Relaxed structures from a DFT study of Al(N(CH3)2)2Cl adsorbed on Al-terminated θ-CuAl2(001)

They can include metastable forms and reference structures, such as a clean host or a free molecule. Learned potentials proposed many of the starting structures, and made any amorphous part.

A slab (Al65C4ClCu24H12N2), relaxed in rev-vdW-DF2 with the first 48 atoms held:
108
Lattice="12.0884 0 0 0 12.0884 0 0 0 25" pbc="T T F"
Al 3.979 0.957 6
Al 10.023 0.957 6
Al 0.957 2.065 6
Al 7.001 2.065 6
Al 5.088 3.979 6
Al 11.132 3.979 6
Al 2.065 5.088 6
Al 8.11 5.088 6
Al 3.979 7.001 6
Al 10.023 7.001 6
Al 0.957 8.11 6
Al 7.001 8.11 6
Al 5.088 10.023 6
Al 11.132 10.023 6
Al 2.065 11.132 6
Al 8.11 11.132 6
Cu 0 0 7.218
Cu 6.044 0 7.218
Cu 3.022 3.022 7.218
Cu 9.066 3.022 7.218
Cu 0 6.044 7.218
Cu 6.044 6.044 7.218
Cu 3.022 9.066 7.218
Cu 9.066 9.066 7.218
Al 2.065 0.957 8.435
Al 8.11 0.957 8.435
Al 5.088 2.065 8.435
Al 11.132 2.065 8.435
Al 0.957 3.979 8.435
Al 7.001 3.979 8.435
Al 3.979 5.088 8.435
Al 10.023 5.088 8.435
Al 2.065 7.001 8.435
Al 8.11 7.001 8.435
Al 5.088 8.11 8.435
Al 11.132 8.11 8.435
Al 0.957 10.023 8.435
Al 7.001 10.023 8.435
Al 3.979 11.132 8.435
Al 10.023 11.132 8.435
Cu 0 0 9.653
Cu 6.044 0 9.653
Cu 3.022 3.022 9.653
Cu 9.066 3.022 9.653
Cu 0 6.044 9.653
Cu 6.044 6.044 9.653
Cu 3.022 9.066 9.653
Cu 9.066 9.066 9.653
Al 9.995 0.931 10.783
Al 0.958 2.062 10.797
Al 6.96 2.084 10.797
Al 5.078 3.963 10.813
Al 11.137 3.959 10.797
Al 2.091 5.095 10.817
Al 8.102 5.091 10.833
Al 3.966 6.996 10.81
Al 10 6.981 10.808
Al 0.942 8.12 10.81
Al 6.965 8.134 10.807
Al 5.07 10.043 10.845
Al 11.132 10.011 10.812
Al 8.097 11.139 10.813
Al 2.097 11.181 10.822
Al 3.99 0.98 10.902
Cu 6.013 0.027 12.14
Cu 9.029 3.041 12.106
Cu -0.001 6.056 12.115
Cu 6.042 6.056 12.115
Cu 3.003 9.077 12.116
Cu 9.041 9.064 12.111
Cu 12.083 12.086 12.118
Cu 3.021 2.972 12.212
Al 8.148 0.924 13.045
Al 6.869 3.89 13.046
Al 0.856 3.965 13.027
Al 0.87 9.942 13.033
Al 11.056 2.087 13.061
Al 3.972 5.113 13.1
Al 9.995 5.118 13.101
Al 2.107 6.962 13.1
Al 8.138 6.97 13.095
Al 5.082 8.137 13.118
Al 11.103 8.11 13.121
Al 6.944 9.988 13.091
Al 9.977 11.142 13.096
Al 3.833 11.199 13.095
Al 1.654 1.262 13.414
Al 5.06 2.004 13.396
Al 3.481 0.273 15.423
N 1.7 1.094 15.416
N 4.897 1.613 15.386
H 6.261 12.052 15.422
H 0.927 11.183 15.471
H 11.79 0.377 15.668
H 7.015 1.573 15.659
H 2.002 3.184 15.732
H 3.958 3.504 15.716
C 0.735 0.081 15.923
C 6.131 0.95 15.892
H 5.677 3.439 16.15
C 1.463 2.341 16.183
H 0.389 2.59 16.17
C 4.733 2.867 16.162
H 6.071 0.811 16.983
H 0.832 12.065 17.015
H 1.784 2.22 17.232
H 4.47 2.649 17.211
Cl 3.649 11.3 17.297

A slab (Al65C4ClCu24H12N2), relaxed in rev-vdW-DF2 with the first 48 atoms held:
108
Lattice="12.0884 0 0 0 12.0884 0 0 0 25" pbc="T T F"
Al 3.979 0.957 6
Al 10.023 0.957 6
Al 0.957 2.065 6
Al 7.001 2.065 6
Al 5.088 3.979 6
Al 11.132 3.979 6
Al 2.065 5.088 6
Al 8.11 5.088 6
Al 3.979 7.001 6
Al 10.023 7.001 6
Al 0.957 8.11 6
Al 7.001 8.11 6
Al 5.088 10.023 6
Al 11.132 10.023 6
Al 2.065 11.132 6
Al 8.11 11.132 6
Cu 0 0 7.218
Cu 6.044 0 7.218
Cu 3.022 3.022 7.218
Cu 9.066 3.022 7.218
Cu 0 6.044 7.218
Cu 6.044 6.044 7.218
Cu 3.022 9.066 7.218
Cu 9.066 9.066 7.218
Al 2.065 0.957 8.435
Al 8.11 0.957 8.435
Al 5.088 2.065 8.435
Al 11.132 2.065 8.435
Al 0.957 3.979 8.435
Al 7.001 3.979 8.435
Al 3.979 5.088 8.435
Al 10.023 5.088 8.435
Al 2.065 7.001 8.435
Al 8.11 7.001 8.435
Al 5.088 8.11 8.435
Al 11.132 8.11 8.435
Al 0.957 10.023 8.435
Al 7.001 10.023 8.435
Al 3.979 11.132 8.435
Al 10.023 11.132 8.435
Cu 0 0 9.653
Cu 6.044 0 9.653
Cu 3.022 3.022 9.653
Cu 9.066 3.022 9.653
Cu 0 6.044 9.653
Cu 6.044 6.044 9.653
Cu 3.022 9.066 9.653
Cu 9.066 9.066 9.653
Al 10.027 0.935 10.836
Al 3.959 0.968 10.815
Al 0.971 2.07 10.777
Al 6.982 2.079 10.811
Al 5.077 3.981 10.835
Al 11.177 3.952 10.759
Al 8.133 5.106 10.784
Al 3.934 6.992 10.772
Al 10.049 7.015 10.841
Al 0.961 8.08 10.831
Al 6.988 8.121 10.813
Al 5.09 10.013 10.825
Al 11.149 9.988 10.755
Al 8.123 11.125 10.825
Al 2.061 11.153 10.832
Al 2.024 5.102 10.879
Cu 9.091 2.975 12.113
Cu -0.001 6.045 12.134
Cu 6.032 6.041 12.118
Cu 2.999 9.122 12.112
Cu 0.008 12.077 12.134
Cu 6.041 12.082 12.126
Cu 2.986 3.102 12.179
Cu 9.102 9.021 12.172
Al 11.348 2.227 12.995
Al 9.987 5.063 12.997
Al 3.845 5.304 12.993
Al 0.717 9.833 12.984
Al 8.155 0.885 13.093
Al 2.051 1.019 13.143
Al 5.112 2.103 13.103
Al 7 3.942 13.09
Al 8.124 6.922 13.055
Al 5.047 8.114 13.114
Al 6.945 9.951 13.089
Al 10.017 11.119 13.102
Al 3.907 11.238 13.09
Al 1.976 7.27 13.357
Al 1.014 4.196 13.487
Al 10.98 7.842 13.503
N 0.97 4.671 15.46
N 11.125 7.53 15.504
Al 0.847 6.667 15.561
H 11.005 4.108 15.659
H 3.087 4.848 15.725
H 9.822 5.849 15.715
H 0.017 9.414 15.798
H 2.451 3.183 15.877
H 10.324 9.461 15.957
C 2.249 4.245 16.105
H 0.073 2.87 16.189
C 11.966 3.956 16.17
C 10.03 6.811 16.199
H 9.098 7.403 16.166
C 11.229 8.863 16.17
H 11.887 4.316 17.211
H 2.195 4.378 17.195
H 10.296 6.641 17.256
H 11.334 8.74 17.258
Cl 1.479 7.068 17.604

A slab (Al65C4ClCu24H12N2), relaxed in rev-vdW-DF2 with the first 48 atoms held:
108
Lattice="12.0884 0 0 0 12.0884 0 0 0 25" pbc="T T F"
Al 3.979 0.957 6
Al 10.023 0.957 6
Al 0.957 2.065 6
Al 7.001 2.065 6
Al 5.088 3.979 6
Al 11.132 3.979 6
Al 2.065 5.088 6
Al 8.11 5.088 6
Al 3.979 7.001 6
Al 10.023 7.001 6
Al 0.957 8.11 6
Al 7.001 8.11 6
Al 5.088 10.023 6
Al 11.132 10.023 6
Al 2.065 11.132 6
Al 8.11 11.132 6
Cu 0 0 7.218
Cu 6.044 0 7.218
Cu 3.022 3.022 7.218
Cu 9.066 3.022 7.218
Cu 0 6.044 7.218
Cu 6.044 6.044 7.218
Cu 3.022 9.066 7.218
Cu 9.066 9.066 7.218
Al 2.065 0.957 8.435
Al 8.11 0.957 8.435
Al 5.088 2.065 8.435
Al 11.132 2.065 8.435
Al 0.957 3.979 8.435
Al 7.001 3.979 8.435
Al 3.979 5.088 8.435
Al 10.023 5.088 8.435
Al 2.065 7.001 8.435
Al 8.11 7.001 8.435
Al 5.088 8.11 8.435
Al 11.132 8.11 8.435
Al 0.957 10.023 8.435
Al 7.001 10.023 8.435
Al 3.979 11.132 8.435
Al 10.023 11.132 8.435
Cu 0 0 9.653
Cu 6.044 0 9.653
Cu 3.022 3.022 9.653
Cu 9.066 3.022 9.653
Cu 0 6.044 9.653
Cu 6.044 6.044 9.653
Cu 3.022 9.066 9.653
Cu 9.066 9.066 9.653
Al 3.977 0.945 10.802
Al 10.019 0.953 10.83
Al 0.968 2.099 10.816
Al 6.981 2.076 10.785
Al 5.068 4.002 10.842
Al 11.165 3.991 10.816
Al 2.116 5.139 10.766
Al 8.12 5.115 10.8
Al 10.01 6.999 10.802
Al 0.98 8.091 10.842
Al 6.964 8.1 10.787
Al 5.078 9.986 10.786
Al 11.142 10.003 10.785
Al 2.093 11.143 10.799
Al 8.114 11.136 10.84
Al 3.996 7.019 10.929
Cu 0.006 0.051 12.123
Cu 3.07 3.045 12.129
Cu 9.116 3.029 12.124
Cu 0.022 6.093 12.129
Cu 9.008 9.081 12.123
Cu 6.059 12.03 12.123
Cu 6 6.016 12.154
Cu 2.995 9.024 12.153
Al 6.99 3.887 13.01
Al 6.762 9.785 13.026
Al 0.866 10.013 13.008
Al 2.139 0.917 13.078
Al 8.143 0.939 13.099
Al 5.143 2.031 13.075
Al 11.297 2.231 13.069
Al 1.088 4.111 13.121
Al 9.983 5.161 13.079
Al 8.087 6.992 13.104
Al 11.097 8.166 13.074
Al 3.97 11.11 13.103
Al 10.005 11.165 13.099
Al 4.031 4.995 13.416
Al 1.972 7.058 13.414
Al 4.875 7.897 13.507
N 4.255 4.925 15.434
N 1.903 7.288 15.431
H 6.304 5.521 15.522
H 2.507 9.335 15.517
Al 3.818 6.843 15.648
H 6.022 3.765 15.74
H 2.385 3.928 15.689
H 0.892 5.425 15.678
H 0.75 9.06 15.738
H 3.814 2.913 15.984
C 5.633 4.772 15.972
H 11.977 6.861 15.981
C 1.756 8.667 15.969
C 3.398 3.928 16.115
C 0.9 6.437 16.11
H 5.637 4.916 17.064
H 1.901 8.67 17.061
H 3.332 4.144 17.196
H 1.115 6.364 17.19
Cl 4.247 7.268 17.73

A slab (Al65C4ClCu24H12N2), relaxed in rev-vdW-DF2 with the first 48 atoms held:
108
Lattice="12.0884 0 0 0 12.0884 0 0 0 25" pbc="T T F"
Al 3.979 0.957 6
Al 10.023 0.957 6
Al 0.957 2.065 6
Al 7.001 2.065 6
Al 5.088 3.979 6
Al 11.132 3.979 6
Al 2.065 5.088 6
Al 8.11 5.088 6
Al 3.979 7.001 6
Al 10.023 7.001 6
Al 0.957 8.11 6
Al 7.001 8.11 6
Al 5.088 10.023 6
Al 11.132 10.023 6
Al 2.065 11.132 6
Al 8.11 11.132 6
Cu 0 0 7.218
Cu 6.044 0 7.218
Cu 3.022 3.022 7.218
Cu 9.066 3.022 7.218
Cu 0 6.044 7.218
Cu 6.044 6.044 7.218
Cu 3.022 9.066 7.218
Cu 9.066 9.066 7.218
Al 2.065 0.957 8.435
Al 8.11 0.957 8.435
Al 5.088 2.065 8.435
Al 11.132 2.065 8.435
Al 0.957 3.979 8.435
Al 7.001 3.979 8.435
Al 3.979 5.088 8.435
Al 10.023 5.088 8.435
Al 2.065 7.001 8.435
Al 8.11 7.001 8.435
Al 5.088 8.11 8.435
Al 11.132 8.11 8.435
Al 0.957 10.023 8.435
Al 7.001 10.023 8.435
Al 3.979 11.132 8.435
Al 10.023 11.132 8.435
Cu 0 0 9.653
Cu 6.044 0 9.653
Cu 3.022 3.022 9.653
Cu 9.066 3.022 9.653
Cu 0 6.044 9.653
Cu 6.044 6.044 9.653
Cu 3.022 9.066 9.653
Cu 9.066 9.066 9.653
Al 3.952 0.958 10.796
Al 10.058 0.992 10.838
Al 6.994 2.082 10.799
Al 5.095 3.963 10.799
Al 2.03 5.052 10.838
Al 8.137 5.086 10.795
Al 3.952 6.974 10.798
Al 10.024 6.974 10.795
Al 0.941 8.117 10.799
Al 11.148 10.016 10.799
Al 2.064 11.159 10.796
Al 8.136 11.159 10.798
Al 0.944 2.078 10.916
Al 11.144 3.966 10.915
Al 7.001 8.11 10.853
Al 5.088 10.023 10.853
Cu 0.015 0.023 12.135
Cu 2.998 3.008 12.135
Cu 9.09 3.037 12.135
Cu 6.069 6.049 12.125
Cu 12.074 6.021 12.135
Cu 9.061 9.042 12.125
Cu 3.027 9.091 12.125
Cu 6.02 12.083 12.125
Al 8.328 6.782 13.041
Al 3.761 11.35 13.041
Al 8.093 0.922 13.084
Al 5.11 2.093 13.094
Al 6.978 3.951 13.093
Al 3.996 5.123 13.084
Al 2.101 7.018 13.084
Al 5.118 8.14 13.107
Al 11.159 8.132 13.094
Al 0.929 10.001 13.094
Al 6.97 9.992 13.107
Al 9.987 11.115 13.083
Al 10.795 1.728 13.442
Al 1.295 4.317 13.443
Al 1.879 1.143 13.457
Al 10.211 4.9 13.458
N 1.512 1.51 15.345
N 10.577 4.534 15.345
Al 0.001 3.022 15.367
H 3.09 2.919 15.585
H 9 3.123 15.582
H 11.988 6.11 15.583
H 0.1 12.022 15.582
H 3.554 1.223 15.939
H 8.534 4.818 15.94
H 10.294 6.577 15.94
H 1.794 11.555 15.939
C 1.046 0.278 16.028
C 2.744 1.972 16.029
C 9.345 4.069 16.028
C 11.042 5.766 16.028
H 0.873 0.481 17.096
H 2.541 2.145 17.097
H 9.548 3.895 17.096
H 11.215 5.563 17.096
Cl 0.001 3.022 17.572

A slab (Al65C4ClCu24H12N2), relaxed in rev-vdW-DF2 with the first 48 atoms held:
108
Lattice="12.0884 0 0 0 12.0884 0 0 0 25" pbc="T T F"
Al 3.979 0.957 6
Al 10.023 0.957 6
Al 0.957 2.065 6
Al 7.001 2.065 6
Al 5.088 3.979 6
Al 11.132 3.979 6
Al 2.065 5.088 6
Al 8.11 5.088 6
Al 3.979 7.001 6
Al 10.023 7.001 6
Al 0.957 8.11 6
Al 7.001 8.11 6
Al 5.088 10.023 6
Al 11.132 10.023 6
Al 2.065 11.132 6
Al 8.11 11.132 6
Cu 0 0 7.218
Cu 6.044 0 7.218
Cu 3.022 3.022 7.218
Cu 9.066 3.022 7.218
Cu 0 6.044 7.218
Cu 6.044 6.044 7.218
Cu 3.022 9.066 7.218
Cu 9.066 9.066 7.218
Al 2.065 0.957 8.435
Al 8.11 0.957 8.435
Al 5.088 2.065 8.435
Al 11.132 2.065 8.435
Al 0.957 3.979 8.435
Al 7.001 3.979 8.435
Al 3.979 5.088 8.435
Al 10.023 5.088 8.435
Al 2.065 7.001 8.435
Al 8.11 7.001 8.435
Al 5.088 8.11 8.435
Al 11.132 8.11 8.435
Al 0.957 10.023 8.435
Al 7.001 10.023 8.435
Al 3.979 11.132 8.435
Al 10.023 11.132 8.435
Cu 0 0 9.653
Cu 6.044 0 9.653
Cu 3.022 3.022 9.653
Cu 9.066 3.022 9.653
Cu 0 6.044 9.653
Cu 6.044 6.044 9.653
Cu 3.022 9.066 9.653
Cu 9.066 9.066 9.653
Al 9.958 0.916 10.764
Al 6.965 2.082 10.765
Al 11.177 3.936 10.761
Al 5.065 3.952 10.846
Al 8.13 5.111 10.786
Al 3.949 6.976 10.783
Al 10.016 6.998 10.82
Al 0.943 8.131 10.797
Al 6.983 8.12 10.814
Al 5.088 10.021 10.827
Al 11.122 10.005 10.828
Al 8.071 11.125 10.83
Al 2.093 11.184 10.753
Al 3.989 1.021 10.883
Al 1.013 2.026 10.891
Al 2.076 5.062 10.851
Cu 9.057 3.031 12.06
Cu 6.048 6.036 12.109
Cu 0.004 6.073 12.113
Cu 3.023 9.076 12.089
Cu 9.051 9.054 12.139
Cu 11.984 12.062 12.106
Cu 5.994 12.084 12.152
Cu 3.008 2.93 12.45
Al 11.077 2.09 12.99
Al 6.98 3.923 12.984
Al 3.785 11.268 12.974
Al 8.04 1.032 13.122
Al 0.804 3.968 13.063
Al 10.034 5.076 13.087
Al 3.935 5.196 13.082
Al 8.165 6.925 13.086
Al 2.074 7.03 13.098
Al 5.065 8.089 13.11
Al 11.184 8.171 13.096
Al 6.925 9.945 13.103
Al 0.958 10.024 13.077
Al 9.852 11.209 13.074
Al 1.731 0.815 13.408
Al 5.224 2.02 13.364
Al 2.977 2.652 14.989
N 1.687 1.218 15.399
N 4.822 2.12 15.37
H 0.118 2.668 15.574
H 5.316 4.199 15.559
H 4.825 12.083 15.556
H 2.905 11.577 15.716
H 11.717 0.976 15.892
C 0.435 1.72 16.023
H 6.635 3.07 15.973
C 5.545 3.235 16.036
H 6.31 0.796 16.097
C 5.209 0.879 16.079
C 2.078 0.027 16.193
Cl 2.452 4.281 16.327
H 1.224 11.419 16.257
H 4.845 0.879 17.121
H 0.592 1.889 17.102
H 5.247 3.302 17.096
H 2.367 0.315 17.218
